Relaxed structures: P63/mmc Ti2AlN(0001) on P63/mcm Ti5Si3(10-10)

10 cells of Ti2AlN(0001) on 2 of Ti5Si3(10-10), with [1-100] along [0001]; the film is strained by +0.0% and −1.0% in the plane and +0.3% along its normal. The learned potential PET-MAD placed the film on the substrate, for up to three pairs of terminations. DFT then relaxed up to 6 Å on each side of the interface, with the rest of the substrate held and the rest of the film rigid, and the same atoms of each slab alone.

The strained slab of P63/mmc Ti2AlN(0001) alone (20 Al, 20 N and 40 Ti atoms), relaxed in r2SCAN+rVV10:
80
Lattice="5.1035 0 0 0 14.8799 0 0 0 25.6" pbc="T T F"
Ti 5.101 0.002 7.134
Ti 2.549 1.49 7.134
Ti 5.101 2.978 7.134
Ti 2.549 4.466 7.134
Ti 5.101 5.954 7.134
Ti 2.549 7.442 7.134
Ti 5.101 8.93 7.134
Ti 2.549 10.418 7.134
Ti 5.101 11.906 7.134
Ti 2.549 13.394 7.134
N 1.7 0.002 8.271
N 4.252 1.49 8.271
N 1.7 2.978 8.271
N 4.252 4.466 8.271
N 1.7 5.954 8.271
N 4.252 7.442 8.271
N 1.7 8.93 8.271
N 4.252 10.418 8.271
N 1.7 11.906 8.271
N 4.252 13.394 8.271
Ti 3.402 0.002 9.439
Ti 0.85 1.49 9.439
Ti 3.402 2.978 9.439
Ti 0.85 4.466 9.439
Ti 3.402 5.954 9.439
Ti 0.85 7.442 9.439
Ti 3.402 8.93 9.439
Ti 0.85 10.418 9.439
Ti 3.402 11.906 9.439
Ti 0.85 13.394 9.439
Al 0.004 0.003 11.684
Al 2.556 1.491 11.684
Al 0.004 2.979 11.684
Al 2.556 4.467 11.684
Al 0.004 5.955 11.684
Al 2.556 7.443 11.684
Al 0.004 8.931 11.684
Al 2.556 10.419 11.684
Al 0.004 11.907 11.684
Al 2.556 13.395 11.684
Ti 3.404 0.002 13.892
Ti 0.852 1.49 13.892
Ti 3.404 2.978 13.892
Ti 0.852 4.466 13.892
Ti 3.404 5.954 13.892
Ti 0.852 7.442 13.892
Ti 3.404 8.93 13.892
Ti 0.852 10.418 13.892
Ti 3.404 11.906 13.892
Ti 0.852 13.394 13.892
N 1.702 0.001 15.06
N 4.253 1.489 15.06
N 1.702 2.977 15.06
N 4.253 4.465 15.06
N 1.702 5.953 15.06
N 4.253 7.441 15.06
N 1.702 8.929 15.06
N 4.253 10.417 15.06
N 1.702 11.905 15.06
N 4.253 13.393 15.06
Ti 0.001 -0.001 16.234
Ti 2.553 1.487 16.234
Ti 0.001 2.975 16.234
Ti 2.553 4.463 16.234
Ti 0.001 5.951 16.234
Ti 2.553 7.439 16.234
Ti 0.001 8.927 16.234
Ti 2.553 10.415 16.234
Ti 0.001 11.903 16.234
Ti 2.553 13.391 16.234
Al 0.853 1.485 18.466
Al 3.405 2.973 18.466
Al 0.853 4.461 18.466
Al 3.405 5.949 18.466
Al 0.853 7.437 18.466
Al 3.405 8.925 18.466
Al 0.853 10.413 18.466
Al 3.405 11.901 18.466
Al 0.853 13.389 18.466
Al 3.405 14.877 18.466

The interface (20 Al, 20 N, 24 Si and 80 Ti atoms), relaxed in r2SCAN+rVV10:
144
Lattice="5.1035 0 0 0 14.8799 0 0 0 38.4" pbc="T T F"
Si 1.265 2.916 6.931
Si 3.837 4.53 6.932
Si 1.265 10.356 6.931
Si 3.837 11.97 6.932
Ti 3.82 1.917 7.035
Ti 1.281 5.529 7.034
Ti 3.82 9.357 7.035
Ti 1.281 12.969 7.034
Ti 1.275 0.944 8.514
Ti 3.829 6.496 8.515
Ti 1.275 8.384 8.514
Ti 3.829 13.936 8.515
Ti 0 3.72 9.083
Ti 2.552 3.721 9.076
Ti 0 11.16 9.083
Ti 2.552 11.161 9.076
Si 3.826 1.449 9.465
Si 1.276 5.991 9.464
Si 3.826 8.889 9.465
Si 1.276 13.431 9.464
Si 1.278 2.254 10.84
Si 3.828 5.185 10.841
Si 1.278 9.694 10.84
Si 3.828 12.625 10.841
Ti 0 0 11.232
Ti 2.552 0 11.232
Ti 0 7.44 11.232
Ti 2.552 7.44 11.232
Ti 3.828 2.79 11.749
Ti 1.276 4.65 11.749
Ti 3.828 10.23 11.749
Ti 1.276 12.09 11.749
Ti 1.268 1.855 13.337
Ti 3.82 5.585 13.338
Si 3.82 0.784 13.377
Si 1.269 6.656 13.377
Si 3.823 8.25 13.382
Ti 1.269 9.326 13.358
Ti 3.821 12.994 13.359
Si 1.271 14.07 13.382
Ti 3.813 2.769 14.947
Ti 1.261 4.671 14.947
Ti 3.806 10.16 15.071
Ti 1.254 12.16 15.072
Ti 2.538 7.468 15.548
Ti 5.09 14.852 15.548
Ti 5.095 7.46 15.553
Ti 2.543 14.86 15.553
Si 1.256 2.309 15.791
Si 3.808 5.131 15.791
Si 1.253 9.77 15.839
Si 3.805 12.55 15.839
Si 3.826 1.493 17.31
Si 1.274 5.947 17.31
Ti 2.523 3.717 17.686
Ti 5.074 3.723 17.686
Si 3.845 8.861 17.72
Ti 2.528 11.141 17.689
Ti 5.08 11.178 17.689
Si 1.294 13.459 17.72
Ti 1.295 8.342 17.943
Ti 3.848 13.979 17.943
Ti 1.28 1.116 17.979
Ti 3.832 6.323 17.979
Ti 3.724 1.488 20.002
Ti 1.172 5.95 20.002
Ti 1.177 2.941 20.209
Ti 3.729 4.497 20.209
Ti 3.717 10.396 20.172
Ti 1.165 11.922 20.172
Ti 3.724 7.498 20.266
Ti 1.153 8.98 20.317
Ti 3.704 13.338 20.317
Ti 1.173 14.82 20.265
N 2.883 2.966 21.33
N 0.332 4.472 21.33
N 2.879 0 21.381
N 0.309 1.464 21.351
N 2.861 5.974 21.351
N 0.327 7.438 21.381
N 2.857 8.948 21.418
N 0.297 10.446 21.408
N 2.849 11.872 21.408
N 0.305 13.37 21.418
Ti 4.558 0.018 22.538
Ti 2.04 1.488 22.509
Ti 4.567 2.961 22.493
Ti 2.016 4.477 22.493
Ti 4.592 5.95 22.509
Ti 2.006 7.42 22.538
Ti 4.558 8.933 22.566
Ti 2.013 10.422 22.56
Ti 4.565 11.895 22.56
Ti 2.006 13.385 22.566
Al 1.172 -0.001 24.782
Al 3.724 1.487 24.782
Al 1.172 2.975 24.782
Al 3.724 4.463 24.782
Al 1.172 5.951 24.782
Al 3.724 7.439 24.782
Al 1.172 8.927 24.782
Al 3.724 10.415 24.782
Al 1.172 11.903 24.782
Al 3.724 13.391 24.782
Ti 2.02 1.486 26.991
Ti 4.572 2.974 26.991
Ti 2.02 4.462 26.991
Ti 4.572 5.95 26.991
Ti 2.02 7.438 26.991
Ti 4.572 8.926 26.991
Ti 2.02 10.414 26.991
Ti 4.572 11.902 26.991
Ti 2.02 13.39 26.991
Ti 4.572 14.878 26.991
N 0.318 1.485 28.158
N 2.869 2.973 28.158
N 0.318 4.461 28.158
N 2.869 5.949 28.158
N 0.318 7.437 28.158
N 2.869 8.925 28.158
N 0.318 10.413 28.158
N 2.869 11.901 28.158
N 0.318 13.389 28.158
N 2.869 14.877 28.158
Ti 3.721 1.483 29.332
Ti 1.169 2.971 29.332
Ti 3.721 4.459 29.332
Ti 1.169 5.947 29.332
Ti 3.721 7.435 29.332
Ti 1.169 8.923 29.332
Ti 3.721 10.411 29.332
Ti 1.169 11.899 29.332
Ti 3.721 13.387 29.332
Ti 1.169 14.875 29.332
Al 2.021 1.481 31.564
Al 4.573 2.969 31.564
Al 2.021 4.457 31.564
Al 4.573 5.945 31.564
Al 2.021 7.433 31.564
Al 4.573 8.921 31.564
Al 2.021 10.409 31.564
Al 4.573 11.897 31.564
Al 2.021 13.385 31.564
Al 4.573 14.873 31.564

The interface (20 Al, 20 N, 24 Si and 80 Ti atoms), relaxed in r2SCAN+rVV10:
144
Lattice="5.1035 0 0 0 14.8799 0 0 0 38.4" pbc="T T F"
Ti 1.276 1.011 6.952
Ti 3.826 6.434 6.952
Ti 1.276 8.451 6.952
Ti 3.826 13.874 6.952
Ti 0.002 3.72 7.38
Ti 2.549 3.722 7.377
Ti 0.002 11.16 7.38
Ti 2.549 11.162 7.377
Si 3.829 1.453 7.596
Si 1.275 5.988 7.601
Si 3.829 8.893 7.596
Si 1.275 13.428 7.601
Si 1.278 2.285 9.143
Si 3.829 5.155 9.141
Si 1.278 9.725 9.143
Si 3.829 12.595 9.141
Ti 0 0.001 9.44
Ti 2.552 0 9.438
Ti 0 7.441 9.44
Ti 2.552 7.44 9.438
Ti 3.828 2.781 10.023
Ti 1.276 4.658 10.023
Ti 3.828 10.221 10.023
Ti 1.276 12.098 10.023
Si 3.828 0.802 11.61
Ti 1.276 1.86 11.61
Ti 3.828 5.58 11.61
Si 1.276 6.638 11.61
Si 3.828 8.242 11.61
Ti 1.276 9.3 11.61
Ti 3.828 13.02 11.61
Si 1.276 14.078 11.61
Ti 3.781 2.803 13.2
Ti 1.229 4.636 13.2
Ti 3.873 10.241 13.203
Ti 1.322 12.078 13.203
Ti 0 -0.001 13.734
Ti 2.552 -0.001 13.731
Ti 0.001 7.44 13.731
Ti 2.552 7.44 13.734
Si 1.337 9.7 14.149
Si 3.889 12.619 14.149
Si 1.217 2.26 14.153
Si 3.769 5.179 14.153
Si 3.806 1.462 15.458
Si 1.255 5.977 15.458
Si 3.848 8.897 15.466
Si 1.296 13.421 15.466
Ti 2.461 3.687 15.96
Ti 5.013 3.752 15.96
Ti 0.094 11.124 15.955
Ti 2.646 11.194 15.955
Ti 1.232 0.923 16.47
Ti 3.784 6.516 16.471
Ti 1.315 8.356 16.458
Ti 3.867 13.962 16.458
Ti 3.631 1.777 17.908
Ti 1.08 5.661 17.908
Ti 4.026 9.235 17.923
Ti 1.474 13.083 17.923
Si 1.502 10.342 18.137
Si 4.054 11.976 18.138
Si 1.053 2.911 18.159
Si 3.604 4.526 18.159
Ti 2.563 0.004 20.115
Ti 0.011 7.431 20.115
Ti 0.061 1.483 20.193
Ti 2.625 3.005 20.212
Ti 0.073 4.431 20.212
Ti 2.612 5.953 20.193
Ti 2.53 8.928 20.211
Ti 5.074 10.451 20.23
Ti 2.523 11.865 20.23
Ti 5.082 13.388 20.212
N 4.253 0.007 21.335
N 1.76 1.479 21.347
N 4.311 5.957 21.347
N 1.701 7.429 21.335
N 4.318 2.96 21.393
N 1.766 4.475 21.393
N 4.251 8.92 21.394
N 1.692 10.4 21.42
N 4.243 11.916 21.42
N 1.7 13.396 21.394
Ti 0.87 0 22.517
Ti 3.437 1.472 22.524
Ti 0.913 2.966 22.544
Ti 3.465 4.47 22.544
Ti 0.885 5.964 22.524
Ti 3.422 7.436 22.517
Ti 0.855 8.908 22.526
Ti 3.402 10.412 22.547
Ti 0.851 11.904 22.547
Ti 3.406 13.408 22.526
Al 0.031 1.486 24.778
Al 2.582 2.974 24.778
Al 0.031 4.462 24.778
Al 2.582 5.95 24.778
Al 0.031 7.438 24.778
Al 2.582 8.926 24.778
Al 0.031 10.414 24.778
Al 2.582 11.902 24.778
Al 0.031 13.39 24.778
Al 2.582 14.878 24.778
Ti 3.43 1.485 26.987
Ti 0.879 2.973 26.987
Ti 3.43 4.461 26.987
Ti 0.879 5.949 26.987
Ti 3.43 7.437 26.987
Ti 0.879 8.925 26.987
Ti 3.43 10.413 26.987
Ti 0.879 11.901 26.987
Ti 3.43 13.389 26.987
Ti 0.879 14.877 26.987
N 1.728 1.484 28.154
N 4.28 2.972 28.154
N 1.728 4.46 28.154
N 4.28 5.948 28.154
N 1.728 7.436 28.154
N 4.28 8.924 28.154
N 1.728 10.412 28.154
N 4.28 11.9 28.154
N 1.728 13.388 28.154
N 4.28 14.876 28.154
Ti 0.027 1.482 29.329
Ti 2.579 2.97 29.329
Ti 0.027 4.458 29.329
Ti 2.579 5.946 29.329
Ti 0.027 7.434 29.329
Ti 2.579 8.922 29.329
Ti 0.027 10.41 29.329
Ti 2.579 11.898 29.329
Ti 0.027 13.386 29.329
Ti 2.579 14.874 29.329
Al 3.431 1.48 31.56
Al 0.879 2.968 31.56
Al 3.431 4.456 31.56
Al 0.879 5.944 31.56
Al 3.431 7.432 31.56
Al 0.879 8.92 31.56
Al 3.431 10.408 31.56
Al 0.879 11.896 31.56
Al 3.431 13.384 31.56
Al 0.879 14.872 31.56
